Relaxed structures from a DFT study of the reaction P (adatom) + Ge (top layer) → P (top layer) + Ge (adatom) (incorporation of an adatom) on clean Ge(001)-2×1

They can include metastable forms and reference structures, such as a clean host or a free molecule. Learned potentials proposed many of the starting structures, and made any amorphous part.

A slab (Ge112H32P, net moment 1 μB), relaxed in r2SCAN+rVV10 with the first 64 atoms held:
145
Lattice="16.001 0 0 0 16.001 0 0 0 25" pbc="T T F"
H 2 0.829 6
H 6 0.829 6
H 10.001 0.829 6
H 14.001 0.829 6
H 2 3.171 6
H 6 3.171 6
H 10.001 3.171 6
H 14.001 3.171 6
H 2 4.829 6
H 6 4.829 6
H 10.001 4.829 6
H 14.001 4.829 6
H 2 7.171 6
H 6 7.171 6
H 10.001 7.171 6
H 14.001 7.171 6
H 2 8.83 6
H 6 8.83 6
H 10.001 8.83 6
H 14.001 8.83 6
H 2 11.172 6
H 6 11.172 6
H 10.001 11.172 6
H 14.001 11.172 6
H 2 12.83 6
H 6 12.83 6
H 10.001 12.83 6
H 14.001 12.83 6
H 2 15.172 6
H 6 15.172 6
H 10.001 15.172 6
H 14.001 15.172 6
Ge 2 2 7
Ge 6 2 7
Ge 10.001 2 7
Ge 14.001 2 7
Ge 2 6 7
Ge 6 6 7
Ge 10.001 6 7
Ge 14.001 6 7
Ge 2 10.001 7
Ge 6 10.001 7
Ge 10.001 10.001 7
Ge 14.001 10.001 7
Ge 2 14.001 7
Ge 6 14.001 7
Ge 10.001 14.001 7
Ge 14.001 14.001 7
Ge 0 2 8.414
Ge 4 2 8.414
Ge 8.001 2 8.414
Ge 12.001 2 8.414
Ge 0 6 8.414
Ge 4 6 8.414
Ge 8.001 6 8.414
Ge 12.001 6 8.414
Ge 0 10.001 8.414
Ge 4 10.001 8.414
Ge 8.001 10.001 8.414
Ge 12.001 10.001 8.414
Ge 0 14.001 8.414
Ge 4 14.001 8.414
Ge 8.001 14.001 8.414
Ge 12.001 14.001 8.414
Ge 4.067 0.002 9.829
Ge 7.989 0.002 9.827
Ge 12.046 0.006 9.84
Ge 15.983 -0.001 9.824
Ge 3.994 3.989 9.806
Ge 7.964 4.003 9.824
Ge 12.026 3.993 9.822
Ge 15.939 3.999 9.82
Ge 4.037 8.013 9.8
Ge 7.992 8.001 9.819
Ge 12.062 8.003 9.823
Ge 15.986 8.003 9.819
Ge 4.026 11.996 9.838
Ge 7.948 11.998 9.835
Ge 12.003 11.996 9.837
Ge 15.938 12.002 9.822
Ge 1.966 3.998 11.146
Ge 2.026 8.003 11.141
Ge 1.969 11.999 11.143
Ge 2.031 15.998 11.141
Ge 10.011 0.009 11.182
Ge 9.996 3.983 11.164
Ge 10.031 8.013 11.151
Ge 9.964 11.97 11.187
Ge 14.027 -0.001 11.331
Ge 5.96 3.971 11.271
Ge 13.982 3.996 11.33
Ge 5.999 8.046 11.27
Ge 14.036 8.012 11.32
Ge 13.973 12.003 11.325
Ge 6.041 15.996 11.341
Ge 5.991 11.985 11.356
Ge 1.999 1.995 12.532
Ge 2.022 6.002 12.529
Ge 10.184 5.998 12.506
Ge 1.999 9.999 12.536
Ge 2.003 14 12.532
Ge 10.002 13.993 12.546
Ge 9.996 2.015 12.597
Ge 5.881 6.01 12.622
Ge 9.966 9.969 12.596
Ge 5.989 2.017 12.794
Ge 14 1.993 12.794
Ge 14.042 6.009 12.769
Ge 6.029 9.976 12.834
Ge 13.995 10.009 12.784
Ge 6.01 13.996 12.809
Ge 13.998 14 12.792
Ge 8.038 6.05 13.737
Ge 3.907 1.87 14.128
Ge 11.914 1.898 14.132
Ge 0.088 2.134 14.128
Ge 0.112 5.882 14.114
Ge 3.928 6.137 14.137
Ge 12.003 6.143 14.145
Ge 3.915 9.867 14.126
Ge 11.923 9.856 14.131
Ge 0.08 10.136 14.125
Ge 8.1 13.844 14.148
Ge 0.088 13.875 14.125
Ge 3.913 14.128 14.13
Ge 11.913 14.118 14.136
Ge 8.049 2.096 14.211
Ge 8.109 10 14.236
Ge 0.988 0.004 14.913
Ge 3.025 4.004 14.91
Ge 0.995 8.013 14.914
Ge 3.014 11.997 14.913
Ge 11.016 11.98 14.915
Ge 9.041 15.968 14.967
Ge 8.998 4.192 15.239
Ge 9.051 7.857 15.242
Ge 11.477 4.029 15.29
Ge 3.38 -0.001 15.745
Ge 11.429 0.007 15.734
Ge 0.632 4.013 15.735
Ge 0.624 12.004 15.738
Ge 3.392 8.008 15.751
Ge 11.532 7.984 15.777
Ge 8.646 11.965 15.766
P 7.806 6.014 16.097

A slab (Ge112H32P, net moment 1 μB), relaxed in r2SCAN+rVV10 with the first 64 atoms held:
145
Lattice="16.001 0 0 0 16.001 0 0 0 25" pbc="T T F"
H 2 0.829 6
H 6 0.829 6
H 10.001 0.829 6
H 14.001 0.829 6
H 2 3.171 6
H 6 3.171 6
H 10.001 3.171 6
H 14.001 3.171 6
H 2 4.829 6
H 6 4.829 6
H 10.001 4.829 6
H 14.001 4.829 6
H 2 7.171 6
H 6 7.171 6
H 10.001 7.171 6
H 14.001 7.171 6
H 2 8.83 6
H 6 8.83 6
H 10.001 8.83 6
H 14.001 8.83 6
H 2 11.172 6
H 6 11.172 6
H 10.001 11.172 6
H 14.001 11.172 6
H 2 12.83 6
H 6 12.83 6
H 10.001 12.83 6
H 14.001 12.83 6
H 2 15.172 6
H 6 15.172 6
H 10.001 15.172 6
H 14.001 15.172 6
Ge 2 2 7
Ge 6 2 7
Ge 10.001 2 7
Ge 14.001 2 7
Ge 2 6 7
Ge 6 6 7
Ge 10.001 6 7
Ge 14.001 6 7
Ge 2 10.001 7
Ge 6 10.001 7
Ge 10.001 10.001 7
Ge 14.001 10.001 7
Ge 2 14.001 7
Ge 6 14.001 7
Ge 10.001 14.001 7
Ge 14.001 14.001 7
Ge 0 2 8.414
Ge 4 2 8.414
Ge 8.001 2 8.414
Ge 12.001 2 8.414
Ge 0 6 8.414
Ge 4 6 8.414
Ge 8.001 6 8.414
Ge 12.001 6 8.414
Ge 0 10.001 8.414
Ge 4 10.001 8.414
Ge 8.001 10.001 8.414
Ge 12.001 10.001 8.414
Ge 0 14.001 8.414
Ge 4 14.001 8.414
Ge 8.001 14.001 8.414
Ge 12.001 14.001 8.414
Ge 4.018 0.001 9.823
Ge 4.062 4 9.822
Ge 7.999 4.005 9.837
Ge 12.054 4.003 9.835
Ge 15.975 4.005 9.838
Ge 4.015 7.998 9.819
Ge 7.938 7.997 9.822
Ge 12.009 8 9.819
Ge 15.963 7.988 9.8
Ge 0.007 12.012 9.806
Ge 4.062 12.003 9.82
Ge 7.975 12.007 9.822
Ge 12.038 11.998 9.825
Ge 7.956 15.995 9.84
Ge 12.014 15.999 9.828
Ge 15.934 15.999 9.829
Ge 1.97 0.004 11.142
Ge 2.03 4.002 11.144
Ge 1.973 7.998 11.142
Ge 9.969 7.982 11.149
Ge 2.034 12.004 11.147
Ge 10.038 4.028 11.187
Ge 10.006 12.013 11.164
Ge 9.992 15.988 11.183
Ge 5.974 0.001 11.33
Ge 13.961 0.005 11.342
Ge 6.029 3.999 11.325
Ge 5.964 7.99 11.32
Ge 14.001 7.955 11.27
Ge 6.02 12.005 11.33
Ge 14.042 12.031 11.271
Ge 14.01 4.016 11.356
Ge 1.999 2.002 12.533
Ge 10 2.004 12.546
Ge 2.001 6.002 12.536
Ge 1.979 9.999 12.529
Ge 9.815 9.996 12.504
Ge 2.003 14.007 12.533
Ge 10.035 6.028 12.596
Ge 14.12 9.992 12.622
Ge 10.006 13.982 12.596
Ge 6.003 2.002 12.791
Ge 13.992 2.006 12.811
Ge 6.006 5.993 12.784
Ge 13.973 6.025 12.834
Ge 5.959 9.992 12.769
Ge 6.002 14.008 12.794
Ge 14.014 13.986 12.796
Ge 11.962 9.968 13.735
Ge 0.089 1.873 14.131
Ge 8.088 1.885 14.135
Ge 3.914 2.127 14.125
Ge 3.92 5.866 14.125
Ge 0.085 6.134 14.126
Ge 8.077 6.147 14.131
Ge 0.072 9.865 14.136
Ge 7.998 9.861 14.146
Ge 3.888 10.12 14.114
Ge 3.914 13.867 14.128
Ge 0.095 14.133 14.128
Ge 8.088 14.102 14.133
Ge 11.902 2.16 14.15
Ge 11.892 6.004 14.235
Ge 11.951 13.91 14.21
Ge 0.988 4.005 14.914
Ge 8.985 4.023 14.915
Ge 3.005 7.989 14.914
Ge 0.977 11.998 14.909
Ge 3.017 15.998 14.915
Ge 10.958 0.038 14.969
Ge 10.949 8.149 15.237
Ge 11.006 11.813 15.242
Ge 8.525 11.973 15.296
Ge 0.625 0.002 15.745
Ge 3.377 3.998 15.738
Ge 3.369 11.988 15.736
Ge 8.568 15.996 15.734
Ge 11.355 4.04 15.766
Ge 0.608 7.994 15.751
Ge 8.469 8.019 15.777
P 12.197 9.985 16.094

A slab (Ge112H32P, net moment 1 μB), relaxed in r2SCAN+rVV10 with the first 64 atoms held:
145
Lattice="16.001 0 0 0 16.001 0 0 0 25" pbc="T T F"
H 2 0.829 6
H 6 0.829 6
H 10.001 0.829 6
H 14.001 0.829 6
H 2 3.171 6
H 6 3.171 6
H 10.001 3.171 6
H 14.001 3.171 6
H 2 4.829 6
H 6 4.829 6
H 10.001 4.829 6
H 14.001 4.829 6
H 2 7.171 6
H 6 7.171 6
H 10.001 7.171 6
H 14.001 7.171 6
H 2 8.83 6
H 6 8.83 6
H 10.001 8.83 6
H 14.001 8.83 6
H 2 11.172 6
H 6 11.172 6
H 10.001 11.172 6
H 14.001 11.172 6
H 2 12.83 6
H 6 12.83 6
H 10.001 12.83 6
H 14.001 12.83 6
H 2 15.172 6
H 6 15.172 6
H 10.001 15.172 6
H 14.001 15.172 6
Ge 2 2 7
Ge 6 2 7
Ge 10.001 2 7
Ge 14.001 2 7
Ge 2 6 7
Ge 6 6 7
Ge 10.001 6 7
Ge 14.001 6 7
Ge 2 10.001 7
Ge 6 10.001 7
Ge 10.001 10.001 7
Ge 14.001 10.001 7
Ge 2 14.001 7
Ge 6 14.001 7
Ge 10.001 14.001 7
Ge 14.001 14.001 7
Ge 0 2 8.414
Ge 4 2 8.414
Ge 8.001 2 8.414
Ge 12.001 2 8.414
Ge 0 6 8.414
Ge 4 6 8.414
Ge 8.001 6 8.414
Ge 12.001 6 8.414
Ge 0 10.001 8.414
Ge 4 10.001 8.414
Ge 8.001 10.001 8.414
Ge 12.001 10.001 8.414
Ge 0 14.001 8.414
Ge 4 14.001 8.414
Ge 8.001 14.001 8.414
Ge 12.001 14.001 8.414
Ge 4.064 0 9.825
Ge 4.024 4.003 9.832
Ge 7.948 4.003 9.832
Ge 12.017 3.999 9.824
Ge 15.936 4.003 9.831
Ge -0.001 7.995 9.815
Ge 4.055 8 9.817
Ge 7.967 7.995 9.809
Ge 12.051 8.003 9.811
Ge 4.024 11.998 9.83
Ge 7.937 12.005 9.82
Ge 12.014 12.004 9.818
Ge 15.956 12.008 9.812
Ge 7.996 15.999 9.834
Ge 12.05 15.998 9.836
Ge 15.977 15.999 9.836
Ge 2.031 0 11.145
Ge 1.971 3.999 11.146
Ge 10.012 7.985 11.112
Ge 1.975 12.002 11.145
Ge 9.971 12.027 11.136
Ge 9.985 3.991 11.157
Ge 2.032 8 11.151
Ge 10.03 15.983 11.184
Ge 6.033 -0.001 11.33
Ge 5.985 4.011 11.348
Ge 13.96 4 11.344
Ge 6.013 7.996 11.318
Ge 14.031 7.988 11.29
Ge 5.982 11.995 11.344
Ge 13.988 12.033 11.296
Ge 14.012 15.993 11.352
Ge 9.854 9.997 12.441
Ge 1.998 2 12.537
Ge 2.002 5.997 12.538
Ge 9.989 6.008 12.509
Ge 1.994 10.003 12.538
Ge 2.003 14.001 12.536
Ge 9.992 1.998 12.555
Ge 10.018 13.982 12.586
Ge 14.071 10.007 12.689
Ge 6.005 2 12.795
Ge 13.99 2 12.811
Ge 6.016 6.022 12.808
Ge 14.008 6.024 12.797
Ge 6 9.978 12.795
Ge 6.015 14.001 12.794
Ge 13.982 13.988 12.827
Ge 11.883 9.999 13.801
Ge 3.915 1.875 14.127
Ge 0.086 2.127 14.134
Ge 8.082 2.136 14.15
Ge 0.09 5.869 14.138
Ge 8.149 6.019 14.102
Ge 11.887 6.041 14.126
Ge 3.917 6.139 14.136
Ge 3.91 9.873 14.129
Ge 8.102 9.996 14.133
Ge 0.08 10.133 14.139
Ge 0.089 13.868 14.129
Ge 3.921 14.134 14.125
Ge 11.901 1.84 14.157
Ge 8.084 13.812 14.156
Ge 11.892 14.055 14.197
Ge 3.02 4.006 14.918
Ge 0.982 8.002 14.919
Ge 3.02 12.007 14.917
Ge 0.989 15.998 14.916
Ge 8.976 15.97 14.925
Ge 10.93 3.943 14.963
Ge 10.962 8.091 15.223
Ge 11.033 11.913 15.174
P 8.573 8.006 15.362
Ge 3.38 0.002 15.74
Ge 0.626 3.996 15.75
Ge 8.554 4.081 15.719
Ge 3.37 8.01 15.749
Ge 0.623 12.005 15.75
Ge 8.523 11.882 15.778
Ge 11.354 15.968 15.76
Ge 12.074 9.96 16.439

A slab (Ge112H32P, net moment 1 μB), relaxed in r2SCAN+rVV10 with the first 64 atoms held:
145
Lattice="16.001 0 0 0 16.001 0 0 0 25" pbc="T T F"
H 2 0.829 6
H 6 0.829 6
H 10.001 0.829 6
H 14.001 0.829 6
H 2 3.171 6
H 6 3.171 6
H 10.001 3.171 6
H 14.001 3.171 6
H 2 4.829 6
H 6 4.829 6
H 10.001 4.829 6
H 14.001 4.829 6
H 2 7.171 6
H 6 7.171 6
H 10.001 7.171 6
H 14.001 7.171 6
H 2 8.83 6
H 6 8.83 6
H 10.001 8.83 6
H 14.001 8.83 6
H 2 11.172 6
H 6 11.172 6
H 10.001 11.172 6
H 14.001 11.172 6
H 2 12.83 6
H 6 12.83 6
H 10.001 12.83 6
H 14.001 12.83 6
H 2 15.172 6
H 6 15.172 6
H 10.001 15.172 6
H 14.001 15.172 6
Ge 2 2 7
Ge 6 2 7
Ge 10.001 2 7
Ge 14.001 2 7
Ge 2 6 7
Ge 6 6 7
Ge 10.001 6 7
Ge 14.001 6 7
Ge 2 10.001 7
Ge 6 10.001 7
Ge 10.001 10.001 7
Ge 14.001 10.001 7
Ge 2 14.001 7
Ge 6 14.001 7
Ge 10.001 14.001 7
Ge 14.001 14.001 7
Ge 0 2 8.414
Ge 4 2 8.414
Ge 8.001 2 8.414
Ge 12.001 2 8.414
Ge 0 6 8.414
Ge 4 6 8.414
Ge 8.001 6 8.414
Ge 12.001 6 8.414
Ge 0 10.001 8.414
Ge 4 10.001 8.414
Ge 8.001 10.001 8.414
Ge 12.001 10.001 8.414
Ge 0 14.001 8.414
Ge 4 14.001 8.414
Ge 8.001 14.001 8.414
Ge 12.001 14.001 8.414
Ge 4.026 -0.001 9.832
Ge 12.006 -0.001 9.832
Ge 4.062 4.003 9.827
Ge 7.984 4.002 9.823
Ge 12.059 4.001 9.827
Ge 15.975 4.005 9.837
Ge 4.009 8.001 9.819
Ge 7.937 7.996 9.813
Ge 12.02 8 9.812
Ge 15.954 7.993 9.812
Ge 0.001 12.007 9.816
Ge 4.07 11.999 9.827
Ge 7.974 12.008 9.818
Ge 12.049 12 9.816
Ge 7.956 15.996 9.839
Ge 15.936 15.999 9.829
Ge 1.972 0.002 11.142
Ge 2.029 4.002 11.147
Ge 10.025 3.99 11.146
Ge 1.971 8.001 11.147
Ge 9.975 7.99 11.12
Ge 2.038 12.006 11.147
Ge 10.016 12.036 11.133
Ge 9.982 15.982 11.19
Ge 13.96 0.003 11.338
Ge 6.033 4.001 11.336
Ge 5.967 8.011 11.314
Ge 13.987 7.974 11.299
Ge 6.029 12.006 11.346
Ge 14.032 12.021 11.292
Ge 5.987 15.988 11.346
Ge 14.01 4.007 11.357
Ge 9.852 10.011 12.44
Ge 1.999 2.001 12.534
Ge 9.997 2.005 12.546
Ge 1.999 6.003 12.539
Ge 10.041 6 12.506
Ge 1.993 10.003 12.535
Ge 2.007 14.007 12.538
Ge 9.965 13.982 12.592
Ge 14.07 10.001 12.693
Ge 6.005 2 12.797
Ge 13.987 1.997 12.813
Ge 5.983 6.024 12.777
Ge 13.977 6.019 12.83
Ge 6.002 9.985 12.796
Ge 6.046 13.997 12.828
Ge 14.008 13.989 12.795
Ge 11.879 9.972 13.803
Ge 8.117 6.155 14.048
Ge 0.086 1.866 14.131
Ge 8.09 1.887 14.143
Ge 3.913 2.124 14.126
Ge 11.891 2.127 14.148
Ge 3.91 5.877 14.142
Ge 0.085 6.131 14.136
Ge 0.081 9.871 14.14
Ge 8.104 10.038 14.133
Ge 3.91 10.127 14.127
Ge 3.93 13.865 14.124
Ge 0.093 14.132 14.131
Ge 11.854 5.902 14.165
Ge 8.122 13.927 14.201
Ge 11.929 13.911 14.178
Ge 0.987 3.997 14.916
Ge 3.004 8.005 14.926
Ge 0.989 12.003 14.917
Ge 3.023 15.991 14.916
Ge 10.931 0.01 14.955
Ge 9.001 4.03 14.96
Ge 11.028 8.047 15.188
Ge 10.961 11.859 15.22
P 8.625 8.051 15.376
Ge 0.63 0 15.748
Ge 3.378 3.994 15.743
Ge 3.38 12 15.741
Ge 8.561 15.946 15.705
Ge 11.383 4.01 15.768
Ge 0.607 7.999 15.755
Ge 8.45 11.934 15.767
Ge 12.079 9.948 16.444

A slab (Ge112H32P, net moment 1 μB), relaxed in r2SCAN+rVV10 with the first 64 atoms held:
145
Lattice="16.001 0 0 0 16.001 0 0 0 25" pbc="T T F"
H 2 0.829 6
H 6 0.829 6
H 10.001 0.829 6
H 14.001 0.829 6
H 2 3.171 6
H 6 3.171 6
H 10.001 3.171 6
H 14.001 3.171 6
H 2 4.829 6
H 6 4.829 6
H 10.001 4.829 6
H 14.001 4.829 6
H 2 7.171 6
H 6 7.171 6
H 10.001 7.171 6
H 14.001 7.171 6
H 2 8.83 6
H 6 8.83 6
H 10.001 8.83 6
H 14.001 8.83 6
H 2 11.172 6
H 6 11.172 6
H 10.001 11.172 6
H 14.001 11.172 6
H 2 12.83 6
H 6 12.83 6
H 10.001 12.83 6
H 14.001 12.83 6
H 2 15.172 6
H 6 15.172 6
H 10.001 15.172 6
H 14.001 15.172 6
Ge 2 2 7
Ge 6 2 7
Ge 10.001 2 7
Ge 14.001 2 7
Ge 2 6 7
Ge 6 6 7
Ge 10.001 6 7
Ge 14.001 6 7
Ge 2 10.001 7
Ge 6 10.001 7
Ge 10.001 10.001 7
Ge 14.001 10.001 7
Ge 2 14.001 7
Ge 6 14.001 7
Ge 10.001 14.001 7
Ge 14.001 14.001 7
Ge 0 2 8.414
Ge 4 2 8.414
Ge 8.001 2 8.414
Ge 12.001 2 8.414
Ge 0 6 8.414
Ge 4 6 8.414
Ge 8.001 6 8.414
Ge 12.001 6 8.414
Ge 0 10.001 8.414
Ge 4 10.001 8.414
Ge 8.001 10.001 8.414
Ge 12.001 10.001 8.414
Ge 0 14.001 8.414
Ge 4 14.001 8.414
Ge 8.001 14.001 8.414
Ge 12.001 14.001 8.414
Ge 4.026 0.001 9.832
Ge 7.956 0.005 9.84
Ge 12.005 0.001 9.833
Ge 15.936 0.002 9.829
Ge 0.001 3.995 9.816
Ge 4.071 4.001 9.827
Ge 7.973 3.994 9.818
Ge 12.049 4.001 9.816
Ge 4.01 8 9.819
Ge 7.937 8.005 9.813
Ge 12.02 8.001 9.812
Ge 15.953 8.008 9.812
Ge 4.062 11.998 9.827
Ge 7.984 11.999 9.824
Ge 12.059 12 9.827
Ge 15.975 11.997 9.837
Ge 1.972 -0.001 11.142
Ge 2.039 3.999 11.147
Ge 10.016 3.965 11.132
Ge 1.971 8.001 11.147
Ge 9.975 8.01 11.119
Ge 2.029 12.001 11.147
Ge 10.026 12.011 11.146
Ge 9.982 0.019 11.191
Ge 5.986 0.013 11.346
Ge 6.03 3.995 11.347
Ge 14.032 3.98 11.291
Ge 5.967 7.99 11.314
Ge 13.986 8.028 11.298
Ge 6.033 12 11.337
Ge 13.962 15.999 11.338
Ge 14.009 11.993 11.357
Ge 9.853 5.99 12.44
Ge 2.008 1.996 12.535
Ge 1.994 6.001 12.537
Ge 1.999 10 12.536
Ge 10.042 10 12.504
Ge 1.998 14.002 12.536
Ge 9.998 13.995 12.55
Ge 9.967 2.021 12.591
Ge 14.069 6.001 12.691
Ge 6.047 2.003 12.829
Ge 14.008 2.013 12.796
Ge 6.003 6.016 12.796
Ge 5.983 9.977 12.778
Ge 13.977 9.981 12.831
Ge 6.004 14.001 12.796
Ge 13.987 14.003 12.811
Ge 11.88 6.022 13.801
Ge 8.118 9.845 14.046
Ge 0.093 1.865 14.13
Ge 3.929 2.135 14.123
Ge 3.912 5.874 14.127
Ge 8.104 5.962 14.134
Ge 0.08 6.125 14.139
Ge 0.085 9.866 14.136
Ge 3.908 10.125 14.14
Ge 3.914 13.877 14.128
Ge 0.085 14.13 14.132
Ge 8.088 14.113 14.145
Ge 8.123 2.077 14.199
Ge 11.93 2.09 14.178
Ge 11.853 10.097 14.166
Ge 11.895 13.872 14.151
Ge 3.02 0.01 14.916
Ge 0.988 3.994 14.915
Ge 3.004 7.995 14.926
Ge 0.986 11.999 14.916
Ge 9 11.97 14.961
Ge 10.935 15.99 14.954
Ge 10.963 4.142 15.224
Ge 11.029 7.95 15.185
P 8.627 7.95 15.374
Ge 8.564 0.056 15.701
Ge 3.379 4.002 15.74
Ge 3.377 12.007 15.743
Ge 0.627 15.998 15.748
Ge 8.453 4.066 15.768
Ge 0.606 7.998 15.754
Ge 11.383 11.989 15.769
Ge 12.087 6.053 16.442

A slab (Ge112H32P, net moment 1 μB), relaxed in r2SCAN+rVV10 with the first 64 atoms held:
145
Lattice="16.001 0 0 0 16.001 0 0 0 25" pbc="T T F"
H 2 0.829 6
H 6 0.829 6
H 10.001 0.829 6
H 14.001 0.829 6
H 2 3.171 6
H 6 3.171 6
H 10.001 3.171 6
H 14.001 3.171 6
H 2 4.829 6
H 6 4.829 6
H 10.001 4.829 6
H 14.001 4.829 6
H 2 7.171 6
H 6 7.171 6
H 10.001 7.171 6
H 14.001 7.171 6
H 2 8.83 6
H 6 8.83 6
H 10.001 8.83 6
H 14.001 8.83 6
H 2 11.172 6
H 6 11.172 6
H 10.001 11.172 6
H 14.001 11.172 6
H 2 12.83 6
H 6 12.83 6
H 10.001 12.83 6
H 14.001 12.83 6
H 2 15.172 6
H 6 15.172 6
H 10.001 15.172 6
H 14.001 15.172 6
Ge 2 2 7
Ge 6 2 7
Ge 10.001 2 7
Ge 14.001 2 7
Ge 2 6 7
Ge 6 6 7
Ge 10.001 6 7
Ge 14.001 6 7
Ge 2 10.001 7
Ge 6 10.001 7
Ge 10.001 10.001 7
Ge 14.001 10.001 7
Ge 2 14.001 7
Ge 6 14.001 7
Ge 10.001 14.001 7
Ge 14.001 14.001 7
Ge 0 2 8.414
Ge 4 2 8.414
Ge 8.001 2 8.414
Ge 12.001 2 8.414
Ge 0 6 8.414
Ge 4 6 8.414
Ge 8.001 6 8.414
Ge 12.001 6 8.414
Ge 0 10.001 8.414
Ge 4 10.001 8.414
Ge 8.001 10.001 8.414
Ge 12.001 10.001 8.414
Ge 0 14.001 8.414
Ge 4 14.001 8.414
Ge 8.001 14.001 8.414
Ge 12.001 14.001 8.414
Ge 15.987 -0.001 9.817
Ge 4.002 4.013 9.814
Ge 7.951 4.002 9.822
Ge 12.029 4.004 9.815
Ge 15.941 4.003 9.822
Ge 4.055 7.998 9.818
Ge 7.987 7.997 9.832
Ge 12.054 7.994 9.829
Ge 15.986 8 9.824
Ge 4.032 12.002 9.843
Ge 7.955 12.003 9.837
Ge 12.009 12.006 9.838
Ge 15.938 11.999 9.827
Ge 4.042 15.994 9.805
Ge 7.983 15.999 9.819
Ge 12.062 15.996 9.823
Ge 2.026 0 11.141
Ge 1.967 4.002 11.148
Ge 9.994 4.001 11.135
Ge 2.028 8.002 11.145
Ge 1.972 12 11.147
Ge 10.024 15.965 11.143
Ge 10.027 7.973 11.17
Ge 9.972 12.015 11.188
Ge 5.965 4.044 11.295
Ge 13.976 4.009 11.326
Ge 6.015 7.997 11.321
Ge 14.028 7.996 11.325
Ge 13.969 11.995 11.337
Ge 6.003 15.986 11.285
Ge 14.037 15.999 11.317
Ge 6.004 12.009 11.365
Ge 2.017 1.998 12.533
Ge 10.096 1.984 12.477
Ge 1.99 6.003 12.536
Ge 1.994 10.001 12.539
Ge 10.01 9.996 12.539
Ge 1.998 14.003 12.532
Ge 9.972 5.957 12.566
Ge 9.976 14.006 12.608
Ge 5.938 2.015 12.662
Ge 14.027 2.001 12.766
Ge 5.991 6.017 12.813
Ge 13.983 6.007 12.797
Ge 5.986 9.98 12.802
Ge 13.984 9.983 12.795
Ge 6.004 14.033 12.82
Ge 14.003 14.006 12.785
Ge 8.074 2.082 13.836
Ge 11.953 1.829 14.108
Ge 3.939 1.879 14.123
Ge 0.1 2.124 14.116
Ge 0.075 5.869 14.131
Ge 3.901 6.145 14.135
Ge 8.1 6.071 14.145
Ge 8.111 9.835 14.079
Ge 11.893 9.795 14.144
Ge 3.902 9.868 14.141
Ge 0.075 10.124 14.126
Ge 0.087 13.875 14.125
Ge 3.905 14.145 14.131
Ge 11.935 14.199 14.14
Ge 11.886 6.173 14.15
Ge 8.078 14.147 14.209
Ge 11.173 12.001 14.843
Ge 0.995 0 14.917
Ge 3.026 4.004 14.908
Ge 11.114 3.988 14.852
Ge 0.973 7.997 14.922
Ge 3.013 12.008 14.912
Ge 8.747 11.967 15.225
Ge 8.922 0.199 15.435
Ge 8.692 3.966 15.449
P 8.582 7.982 15.451
Ge 3.396 0.017 15.747
Ge 0.631 3.991 15.735
Ge 0.621 12 15.734
Ge 11.46 0.043 15.794
Ge 3.363 8.003 15.76
Ge 11.074 7.987 15.765
Ge 7.363 1.937 16.313
